MgLa2P2Te (P-6m2)

MgLa2P2Te was derived from BeLa2P2Se (P-6m2; itself a randomly generated crystal) by replacing Se by Te, then replacing Be by Mg.

Method
VASP relaxed the cell in PBE, with PBE PAW potentials (Mg, P, Te, La), a 450 eV cutoff, Gaussian smearing of 0.02 eV. That geometry also served for the hybrid HSE06@PBE (GPAW). A copy was also relaxed with the machine-learned potential PET-OMat-S.

Computing times, on virtual CPUs of a shared server
Method | k-points | One run
PBE (VASP) | 6×6×3 | not given
HSE06@PBE (GPAW) | 4×4×2 | 5.7 min on 2 CPUs
PET-OMat-S | n/a | under 1 s on 1 CPU
One run is the wall time to compute the 6-atom cell from scratch, at fixed geometry with those k-points, plus any analysis of its bands, orbitals and charges, which differs between methods.

A machine-learned potential finds that this structure, once disturbed, distorts and gains at least 160 meV per atom. Spin-orbit coupling is left out of the properties listed below, though the crystal holds Te. The formation energy's elemental references include orthorhombic P.

Structure
The crystal is hexagonal (P-6m2). Its primitive cell in fractional coordinates:
a, b, c = 4.565, 4.565, 11.44 Å; α, β, γ = 90°, 90°, 120°
Mg 0.6667 0.3333 0.5
P 0.6667 0.3333 0.2924
P 0.6667 0.3333 0.7076
Te 0 0 0
La 0.3333 0.6667 0.8092
La 0.3333 0.6667 0.1908

Properties
Property | Method and value
Band gap (eV) | PBE gives 1.31, HSE06@PBE gives 1.92
Formation energy (eV/atom) | PBE gives −1.069, PET-OMat-S gives −1.072
Volume per atom (Å³) | PBE gives 34.42, PET-OMat-S gives 34.44
Harmonic-mean electron mass (m_e) | PBE gives 0.829
Harmonic-mean hole mass (m_e) | PBE gives 0.55

In PBE the gap is indirect; the valence edge is mainly Te p and P p; the conduction edge is mainly La d. RevPBE in the program GPAW has no result, as it didn't converge within the allowed steps.

Stability
At 0 K, PBE finds it unstable against strain.